Relaxed crystal structures

AlGe2Te (P-3m1), relaxed in r2SCAN+rVV10:
{"group": "P-3m1", "cell": {"a": 4.038, "c": 15.121}, "sites": [["Ge", "2c", 0, 0, 0.0808], ["Ge", "2d", "1/3", "2/3", 0.1347], ["Al", "2d", "1/3", "2/3", 0.297], ["Te", "2d", "2/3", "1/3", 0.3812]]}

InGe2Te (P-3m1), relaxed in r2SCAN+rVV10:
{"group": "P-3m1", "cell": {"a": 4.129, "c": 15.607}, "sites": [["Ge", "2c", 0, 0, 0.0786], ["Ge", "2d", "1/3", "2/3", 0.1285], ["In", "2d", "1/3", "2/3", 0.2962], ["Te", "2d", "2/3", "1/3", 0.3906]]}

InGe3Te (R-3m), relaxed in r2SCAN+rVV10:
{"group": "R-3m", "cell": {"a": 4.099, "c": 56.692}, "sites": [["Ge", "6c", 0, 0, 0.3402], ["Ge", "6c", 0, 0, 0.3835], ["Ge", "6c", 0, 0, 0.0641], ["In", "6c", 0, 0, 0.1102], ["Te", "6c", 0, 0, 0.1968]]}

InGe3Te (P63mc), relaxed in r2SCAN+rVV10:
{"group": "P6_3mc", "cell": {"a": 4.099, "c": 37.818}, "sites": [["Te", "2a", 0, 0, 0.0453], ["In", "2b", "1/3", "2/3", 0.0847], ["Ge", "2b", "1/3", "2/3", 0.1539], ["Ge", "2b", "2/3", "1/3", 0.1747], ["Ge", "2b", "2/3", "1/3", 0.2396], ["Ge", "2a", 0, 0, 0.2603], ["Ge", "2a", 0, 0, 0.3252], ["Ge", "2b", "1/3", "2/3", 0.346], ["In", "2b", "1/3", "2/3", 0.4152], ["Te", "2b", "2/3", "1/3", 0.4545]]}

InGe3Te (P3m1), relaxed in r2SCAN+rVV10:
{"group": "P3m1", "cell": {"a": 4.104, "c": 18.997}, "sites": [["Te", "1b", "1/3", "2/3", 0], ["In", "1a", 0, 0, 0.0786], ["Ge", "1a", 0, 0, 0.2164], ["Ge", "1c", "2/3", "1/3", 0.2579], ["Ge", "1c", "2/3", "1/3", 0.3872], ["Ge", "1b", "1/3", "2/3", 0.4285], ["Ge", "1b", "1/3", "2/3", 0.5579], ["Ge", "1a", 0, 0, 0.5982], ["Te", "1a", 0, 0, 0.7358], ["In", "1c", "2/3", "1/3", 0.8302]]}
